Relaxed point defects in Te3Ca4Sb2Al2 (R-3m)

Each is one defect in a periodic cell, named by the atoms that it adds and removes. Nearby atoms may have rearranged, and its site needn't be the most stable one. Unless it was free, the lattice is the bulk crystal's, which may come from another functional.

One Te vacancy (Al14Ca28Sb14Te20), relaxed in r2SCAN+rVV10:
76
Lattice="8.778 7.602 0 -10.9725 3.801 0 -10.9725 1.267 19.858" pbc="T T T"
Te -10.971 3.805 0.018
Te -6.611 3.813 0.029
Te -2.192 3.797 0.018
Te 2.19 3.8 0.018
Te -4.389 7.602 0.009
Te 0.003 7.573 0.03
Te 4.412 7.619 0.029
Ca -2.135 1.299 1.913
Ca -0.002 5 1.913
Ca -8.836 5.104 1.914
Ca -4.4 5.066 1.869
Ca 4.393 5.079 1.869
Ca -2.187 8.861 1.87
Ca 2.195 8.869 1.871
Te -4.37 2.529 3.735
Te -6.602 6.34 3.733
Te -2.189 6.317 3.733
Te 2.18 6.323 3.735
Te -4.376 10.15 3.733
Te -0.004 10.156 3.736
Ca -2.111 3.751 5.531
Ca -10.971 3.901 5.53
Ca -8.865 7.556 5.53
Ca -6.572 3.802 5.591
Ca -4.39 7.603 5.583
Ca -0.007 7.613 5.591
Ca 4.382 7.593 5.591
Sb -13.164 5.069 7.597
Sb -8.78 5.072 7.597
Sb -4.368 5.062 7.574
Sb -0.002 5.066 7.597
Sb -6.602 8.855 7.574
Sb -2.2 8.892 7.573
Sb 2.194 8.87 7.603
Al -8.787 2.535 8.649
Al -4.385 2.542 8.649
Al -6.569 6.329 8.64
Al -2.197 6.353 8.639
Al -8.775 10.129 8.65
Al -4.403 10.127 8.639
Al -10.973 6.336 8.663
Al -8.779 2.534 11.193
Al -4.386 2.533 11.194
Al -10.972 6.335 11.204
Al -6.579 6.332 11.185
Al -2.193 6.339 11.185
Al -8.779 10.134 11.194
Al -4.393 10.134 11.185
Sb -6.583 3.8 12.25
Sb -4.388 7.602 12.25
Sb -15.361 3.8 12.251
Sb -10.976 3.797 12.251
Sb -13.167 7.607 12.251
Sb -8.772 7.599 12.252
Sb 0 7.601 12.251
Ca -17.555 5.067 14.274
Ca -13.166 5.069 14.275
Ca -8.777 5.063 14.275
Ca -4.39 5.068 14.276
Ca -10.971 8.869 14.275
Ca -6.582 8.868 14.276
Ca -2.197 8.867 14.276
Te -13.172 2.537 16.138
Te -8.779 2.527 16.137
Te -15.361 6.334 16.138
Te -10.968 6.336 16.137
Te -6.584 6.334 16.138
Te -13.167 10.136 16.139
Te -8.778 10.135 16.139
Ca -15.372 3.806 18.015
Ca -10.972 3.8 17.998
Ca -17.56 7.598 18.005
Ca -13.162 7.6 18.005
Ca -8.769 7.607 18.014
Ca -4.391 7.606 18.005
Ca -10.972 11.391 18.015
